Relaxed point defects in Ca2CdZnAs2S (R3m)

Each is one defect in a periodic cell, named by the atoms that it adds and removes. Nearby atoms may have rearranged, and its site needn't be the most stable one. Unless it was free, the lattice is the bulk crystal's, which may come from another functional.

One S vacancy (As18Ca18Cd9S8Zn9), relaxed in r2SCAN+rVV10:
62
Lattice="-2.0997 -6.0613 10.3263 -2.0997 1.2123 -20.6526 14.6978 6.0613 -10.3263" pbc="T T T"
Zn 8.403 4.849 -24.808
As 6.299 3.637 -23.985
As 10.499 3.633 -23.972
Ca 4.201 2.422 -22.193
Ca 8.375 2.438 -22.191
S 2.112 1.213 -20.644
S 6.286 1.209 -20.644
S 12.603 4.86 -20.646
Ca 6.294 3.64 -19.038
Ca 10.501 3.674 -19.035
As 4.198 2.428 -17.294
As 8.405 2.421 -17.348
Cd 2.089 1.219 -16.36
Cd 6.313 1.223 -16.363
Cd 10.492 1.216 -16.367
Cd 12.6 4.84 -16.349
Zn -2.1 -1.215 -14.482
Zn 2.1 -1.212 -14.475
Zn 4.202 2.428 -14.486
Zn 8.401 2.423 -14.474
As 0.001 -2.426 -13.66
As 2.102 1.212 -13.66
As 6.302 1.213 -13.665
As 10.5 1.211 -13.669
As 12.601 4.85 -13.646
Ca -2.072 -3.622 -11.869
Ca 0 0 -11.867
Ca 4.202 0 -11.866
Ca 8.399 0.002 -11.863
Ca 10.497 3.635 -11.863
S 2.1 -1.212 -10.321
S 6.295 -1.199 -10.317
S 4.205 2.414 -10.318
S 8.399 2.425 -10.313
S 12.591 2.414 -10.319
Ca 0.002 -2.42 -8.709
Ca 2.097 1.208 -8.709
Ca 6.296 1.213 -8.706
Ca 10.5 1.211 -8.706
Ca 12.567 4.828 -8.709
As -2.108 -3.638 -7.001
As -0.004 0.002 -6.972
As 4.196 -0.001 -6.968
As 8.398 -0.001 -6.97
As 10.499 3.638 -6.97
Cd 2.091 -1.207 -6.017
Cd 6.296 -1.23 -6.036
Cd 8.4 2.424 -6.029
Cd 12.606 2.427 -6.023
Zn -2.098 -3.635 -4.156
Zn 4.198 -0.004 -4.16
Zn 8.401 -0.004 -4.155
Zn 0.001 0 -4.123
As 2.097 -1.211 -3.312
As 6.3 -1.215 -3.338
Ca 0.001 -2.456 -1.542
Ca 4.2 -2.425 -1.536
Ca 2.128 -1.228 1.619
Ca 6.297 -1.21 1.621
As -0.003 -2.417 3.325
As 4.2 -2.425 3.358
Cd 2.089 -3.631 4.293
